Relaxed structures: Pmn21 WTe2(001) on Pm-3n Mo3Ge(111)

2 cells of WTe2(001) on 1 of Mo3Ge(111), with [110] along [10-1]; the film is strained by −0.3% and −3.8% in the plane and +2.5% along its normal. The learned potential PET-MAD placed the film on the substrate, for up to three pairs of terminations. DFT then relaxed up to 6 Å on each side of the interface, with the rest of the substrate held and the rest of the film rigid, and the same atoms of each slab alone.

The interface (9 Ge, 27 Mo, 16 Te and 8 W atoms), relaxed in r2SCAN+rVV10:
60
Lattice="6.9746 0 0 -3.4873 6.0401 0 0 0 40.32" pbc="T T F"
Ge 3.486 6.038 7.339
Mo 4.251 0.513 8.068
Mo 1.83 2.096 8.067
Mo 4.395 3.415 8.066
Ge 0.001 4.024 8.627
Mo 1.775 0.06 9.304
Mo 6.036 1.503 9.302
Mo 2.657 4.476 9.306
Ge 3.491 2.014 10.156
Mo 0.87 2.528 10.763
Mo -1.73 4.024 10.766
Mo 0.863 5.527 10.765
Ge 0.002 0.001 11.444
Mo 2.615 0.485 12.176
Mo 5.248 2.022 12.175
Mo 2.599 3.532 12.177
Ge 0 4.027 12.891
Mo 5.231 0 13.603
Mo 0.872 1.51 13.603
Mo -2.615 4.53 13.603
Ge 3.485 2.005 14.288
Mo -0.882 2.503 15.012
Mo 1.761 4.025 15.005
Mo -0.877 5.544 15.013
Ge 0.006 0.004 15.753
Mo 1.773 2.022 16.447
Mo 4.33 3.5 16.433
Mo 4.364 0.526 16.461
Ge -0.001 4.025 17.054
Mo -1.725 5.98 17.848
Mo -0.792 1.556 17.875
Mo 2.557 4.553 17.856
Ge 3.47 1.972 18.621
Mo -1.679 3.851 19.145
Mo 0.982 2.838 19.283
Mo 0.613 5.427 19.294
Te 3.475 6.009 20.087
Te 5.126 2.88 21.674
Te 1.662 2.889 22.073
Te 0.09 5.834 22.08
W 5.687 0.968 23.546
W 3.752 4.213 23.589
W 1.317 0.573 23.697
W -0.478 3.678 23.781
Te 3.462 1.841 25.041
Te 1.628 4.863 25.196
Te -0.002 1.845 25.731
Te -1.827 4.891 25.783
Te 4.538 0.483 28.843
Te 2.794 3.503 28.843
Te 1.033 0.467 29.438
Te -0.711 3.487 29.438
W 4.175 2.287 30.846
W 2.432 5.307 30.846
W 1.44 2.72 31.061
W -0.304 5.74 31.061
Te -0.642 1.518 32.472
Te -2.385 4.538 32.472
Te 2.822 1.505 33.065
Te 1.078 4.525 33.065

The slab of Pm-3n Mo3Ge(111) alone (9 Ge and 27 Mo atoms), relaxed in r2SCAN+rVV10:
36
Lattice="6.9746 0 0 -3.4873 6.0401 0 0 0 25.6" pbc="T T F"
Ge 3.486 6.038 6.938
Mo 4.251 0.513 7.666
Mo 1.83 2.096 7.666
Mo 4.395 3.415 7.664
Ge 0.001 4.024 8.225
Mo 1.775 0.06 8.902
Mo 6.036 1.503 8.9
Mo 2.657 4.476 8.904
Ge 3.491 2.014 9.754
Mo 0.87 2.528 10.361
Mo -1.73 4.024 10.364
Mo 0.863 5.527 10.363
Ge 0.002 0.001 11.043
Mo 2.615 0.485 11.774
Mo 5.248 2.022 11.774
Mo 2.599 3.532 11.775
Ge 0 4.027 12.489
Mo 5.231 0 13.201
Mo 0.872 1.51 13.201
Mo -2.615 4.53 13.201
Ge 3.486 2.014 13.877
Mo -0.899 2.506 14.604
Mo 1.765 4.013 14.605
Mo -0.872 5.562 14.605
Ge 0.004 0.001 15.363
Mo 4.366 0.559 16.028
Mo 1.788 1.98 16.037
Mo 4.308 3.5 16.033
Ge 0.002 4.026 16.594
Mo -0.758 1.539 17.512
Mo 2.528 4.613 17.511
Mo -1.764 5.918 17.514
Ge 3.484 2.019 18.219
Mo 0.965 2.719 18.707
Mo -1.62 3.837 18.704
Mo 0.665 5.537 18.7

The strained slab of Pmn21 WTe2(001) alone (16 Te and 8 W atoms), relaxed in r2SCAN+rVV10:
24
Lattice="6.9746 0 0 -3.4873 6.0401 0 0 0 25.6" pbc="T T F"
Te -1.667 2.956 7.054
Te -3.41 5.975 7.055
Te 1.861 2.98 7.649
Te 0.116 6 7.648
W 5.683 1.157 9.046
W 3.94 4.178 9.046
W 1.441 0.733 9.257
W -0.302 3.75 9.257
Te 3.52 1.93 10.648
Te 1.777 4.949 10.649
Te 0.073 1.953 11.255
Te -1.67 4.974 11.253
Te 4.628 0.562 14.355
Te 2.885 3.582 14.355
Te 1.123 0.547 14.95
Te -0.62 3.567 14.95
W 4.266 2.366 16.357
W 2.522 5.386 16.357
W 1.53 2.799 16.572
W -0.213 5.819 16.572
Te -0.551 1.597 17.984
Te -2.295 4.617 17.984
Te 2.913 1.584 18.576
Te 1.169 4.604 18.576

The interface (9 Ge, 27 Mo, 16 Te and 8 W atoms), relaxed in r2SCAN+rVV10:
60
Lattice="6.9746 0 0 -3.4873 6.0401 0 0 0 38.4" pbc="T T F"
Mo 4.186 0.536 6.701
Mo 1.884 2.137 6.7
Mo 4.403 3.345 6.704
Ge 0.003 4.023 7.112
Mo 1.764 0.048 7.862
Mo 6.054 1.497 7.863
Mo 2.651 4.495 7.865
Ge 3.491 2.011 8.785
Mo 0.861 2.529 9.298
Mo -1.724 4.032 9.299
Mo 0.866 5.518 9.301
Ge 0.002 0 9.993
Mo 2.605 0.478 10.734
Mo 5.259 2.017 10.732
Mo 2.598 3.544 10.733
Ge 0 4.027 11.44
Mo 5.231 0 12.152
Mo 0.872 1.51 12.152
Mo -2.615 4.53 12.152
Ge 3.487 2.013 12.864
Mo -0.879 2.518 13.562
Mo 1.754 4.02 13.57
Mo -0.87 5.545 13.565
Ge 6.968 0.008 14.32
Mo 4.331 0.527 14.999
Mo 1.762 2.015 15.005
Mo 4.358 3.51 15.007
Ge -0.007 4.025 15.632
Mo -0.834 1.569 16.449
Mo 2.56 4.556 16.426
Mo -1.739 5.966 16.444
Ge 3.505 2.04 17.171
Mo 0.976 2.655 17.716
Mo 0.679 5.559 17.709
Mo -1.634 3.876 17.831
Ge 6.954 0.006 18.38
Te 3.484 0.102 20.291
Te 1.662 3.072 20.343
Te -1.723 3.197 20.752
Te -0.026 0.066 21.096
W 2.096 1.249 22.312
W 0.346 4.404 22.271
W 4.784 1.032 22.464
W 3.176 3.737 22.477
Te -0.071 2.13 23.878
Te -1.794 5.039 23.925
Te 1.775 5.151 24.394
Te 3.413 2.04 24.561
Te 0.827 0.57 27.607
Te -0.917 3.59 27.607
Te 4.292 0.562 28.202
Te 2.548 3.582 28.202
W 0.465 2.374 29.609
W -1.279 5.394 29.609
W 4.703 2.808 29.824
W 2.959 5.829 29.824
Te 2.62 1.607 31.236
Te 0.877 4.627 31.236
Te -0.89 1.593 31.828
Te -2.633 4.613 31.828

The slab of Pm-3n Mo3Ge(111) alone (9 Ge and 27 Mo atoms), relaxed in r2SCAN+rVV10:
36
Lattice="6.9746 0 0 -3.4873 6.0401 0 0 0 25.6" pbc="T T F"
Mo 4.186 0.536 6.943
Mo 1.884 2.137 6.941
Mo 4.403 3.345 6.946
Ge 0.003 4.023 7.354
Mo 1.764 0.048 8.104
Mo 6.054 1.497 8.105
Mo 2.651 4.495 8.106
Ge 3.491 2.011 9.027
Mo 0.861 2.529 9.54
Mo -1.724 4.032 9.541
Mo 0.866 5.518 9.543
Ge 0.002 0 10.235
Mo 2.605 0.478 10.976
Mo 5.259 2.017 10.974
Mo 2.598 3.544 10.975
Ge 0 4.027 11.682
Mo 5.231 0 12.394
Mo 0.872 1.51 12.394
Mo -2.615 4.53 12.394
Ge 3.487 2.013 13.105
Mo -0.884 2.511 13.816
Mo 1.756 4.021 13.818
Mo -0.871 5.549 13.816
Ge 0.002 0.002 14.562
Mo 4.346 0.525 15.239
Mo 1.772 2.012 15.238
Mo 4.344 3.504 15.241
Ge 0 4.024 15.875
Mo -0.793 1.562 16.69
Mo 2.533 4.571 16.69
Mo -1.734 5.948 16.688
Ge 3.494 2.012 17.399
Mo 0.937 2.606 17.951
Mo -1.684 3.926 17.959
Mo 0.75 5.536 17.952
Ge -3.485 6.039 18.686
